Relaxed point defects in Sr3Sc2N4 (Pnna)

Each is one defect in a periodic cell, named by the atoms that it adds and removes. Nearby atoms may have rearranged, and its site needn't be the most stable one. Unless it was free, the lattice is the bulk crystal's, which may come from another functional.

One N vacancy (N31Sc16Sr24, net moment 1 μB), relaxed in r2SCAN:
71
Lattice="-6.1614 0 -9.8031 0 0 19.6063 12.3228 10.8795 9.8031" pbc="T T T"
N -3.759 1.251 -6.134
Sr -2.198 3.229 -5.42
Sr -4.609 0.299 -3.902
Sc -2.058 2.795 -2.181
N -3.012 1.037 -1.461
N -0.674 4.053 -1.188
Sr 1.445 5.819 -1.036
Sr -2.378 1.288 1.03
N 2.291 3.484 1.274
Sc 1.631 5.159 2.302
Sc 7.631 10.588 2.611
Sc 1.015 2.473 2.687
N 3.078 6.407 3.187
N 0.14 4.201 3.421
N 6.919 8.963 3.641
N -3.787 1.216 3.733
Sr 5.442 6.714 3.906
Sr -2.122 3.084 4.39
Sr -4.592 0.239 5.949
Sr 0.725 3.977 5.942
N -0.719 1.786 6.296
N 6.076 6.484 6.42
N 3.086 4.308 6.652
Sc -1.475 0.097 7.229
Sc 5.098 8.224 7.156
Sc 4.533 5.554 7.523
Sc -2.027 2.787 7.653
N 6.138 9.728 8.098
N -2.983 1.023 8.343
N -0.65 4.049 8.647
N 3.834 7.21 8.579
Sr 1.463 5.731 8.805
Sr 8.501 9.441 8.804
Sr 0.871 2.002 9.234
Sr 5.245 8.662 10.381
Sr -2.377 1.272 10.85
Sr 4.696 4.923 10.849
N 6.803 6.683 11.043
N 2.306 3.468 11.08
N 9.178 9.664 11.337
N 0.009 0.943 11.53
Sc 1.615 5.133 12.124
Sc 8.196 7.916 12.057
Sc 7.607 10.587 12.424
Sc 1.018 2.46 12.491
N 3.028 6.383 13.04
N 0.038 4.211 13.189
N 6.936 8.928 13.487
Sr 5.423 6.698 13.694
Sr 10.616 10.246 13.694
Sr 8.319 7.44 15.304
Sr 0.725 3.976 15.699
N 9.869 9.449 15.947
N -0.78 1.788 16.015
N 6.049 6.447 16.196
N 3.055 4.268 16.522
Sc 5.098 8.224 16.869
Sc -1.485 0.109 17.018
Sc 4.525 5.54 17.335
N 6.15 9.703 17.802
N 3.8 7.231 18.298
Sr 8.467 9.45 18.674
Sr 1.02 2.199 18.912
Sr 5.204 8.55 20.105
Sr 4.711 4.893 20.69
N 6.811 6.661 20.837
N 9.211 9.641 21.246
Sc 8.197 7.901 21.868
Sr 10.694 10.369 23.478
Sr 8.33 7.476 25.103
N 9.861 9.489 25.709
